Relaxed structures: Pnma GeS(001) on Pca21 HfO2(100)

2 cells of GeS(001) on 3 of HfO2(100), with [010] along [011]; the film is strained by +1.4% and −1.4% in the plane and +0.5% along its normal. The learned potential PET-MAD placed the film on the substrate, for up to three pairs of terminations. DFT then relaxed up to 6 Å on each side of the interface, with the rest of the substrate held and the rest of the film rigid, and the same atoms of each slab alone.

The strained slab of Pnma GeS(001) alone (40 Ge and 40 S atoms), relaxed in r2SCAN+rVV10:
80
Lattice="5.0147 5.0371 0 -10.0294 5.0371 0 0 0 35.84" pbc="T T F"
Ge -4.775 3.531 6.728
Ge -2.269 6.051 6.727
S -3.286 2.043 7.916
S -0.78 4.562 7.916
S -4.183 5.451 8.058
S -1.675 7.97 8.058
Ge -8.422 4.666 8.451
Ge -5.915 7.185 8.451
Ge -2.249 3.515 9.539
Ge 0.259 6.034 9.539
S -7.004 5.761 10.047
S -4.497 8.281 10.048
S -0.566 1.832 10.07
S 1.941 4.35 10.07
Ge -5.298 4.065 10.743
Ge -2.791 6.583 10.742
Ge 0.913 2.865 11.675
Ge 3.42 5.385 11.674
S -4.295 5.574 12.326
S -1.788 8.092 12.326
S -3.252 2.001 12.408
S -0.745 4.519 12.408
Ge -8.472 4.727 12.972
Ge -5.964 7.245 12.972
Ge -2.204 3.465 14.011
Ge 0.303 5.984 14.011
S -0.524 1.775 14.626
S 1.983 4.293 14.626
S -7.005 5.769 14.573
S -4.498 8.287 14.573
Ge -5.322 4.082 15.181
Ge -2.815 6.6 15.181
Ge 0.942 2.822 16.226
Ge 3.449 5.34 16.226
S -3.248 1.993 16.838
S -0.741 4.511 16.838
S -4.284 5.556 16.783
S -1.777 8.074 16.783
Ge -8.472 4.727 17.403
Ge -5.964 7.245 17.403
Ge -2.204 3.465 18.442
Ge 0.303 5.984 18.442
S -7.005 5.769 19.004
S -4.498 8.287 19.004
S -0.524 1.775 19.057
S 1.983 4.293 19.057
Ge -5.322 4.082 19.613
Ge -2.815 6.6 19.613
Ge 0.942 2.822 20.657
Ge 3.449 5.34 20.657
S -4.284 5.556 21.215
S -1.777 8.074 21.215
S -3.248 1.993 21.269
S -0.741 4.511 21.269
Ge -8.472 4.727 21.835
Ge -5.964 7.245 21.835
Ge -2.204 3.465 22.873
Ge 0.303 5.984 22.873
S -7.005 5.769 23.436
S -4.498 8.287 23.436
S -0.536 1.789 23.532
S 1.972 4.308 23.532
Ge -5.339 4.109 24.157
Ge -2.831 6.627 24.157
Ge 0.97 2.797 25.12
Ge 3.477 5.315 25.12
S -4.311 5.594 25.758
S -1.804 8.112 25.758
S -3.225 1.955 25.861
S -0.718 4.474 25.861
Ge -8.5 4.758 26.329
Ge -5.993 7.277 26.329
Ge -2.169 3.409 27.451
Ge 0.338 5.927 27.451
S -0.437 1.683 27.934
S 2.071 4.201 27.934
S -7.021 5.796 27.937
S -4.513 8.314 27.937
Ge 1.533 2.226 29.21
Ge 4.04 4.744 29.21
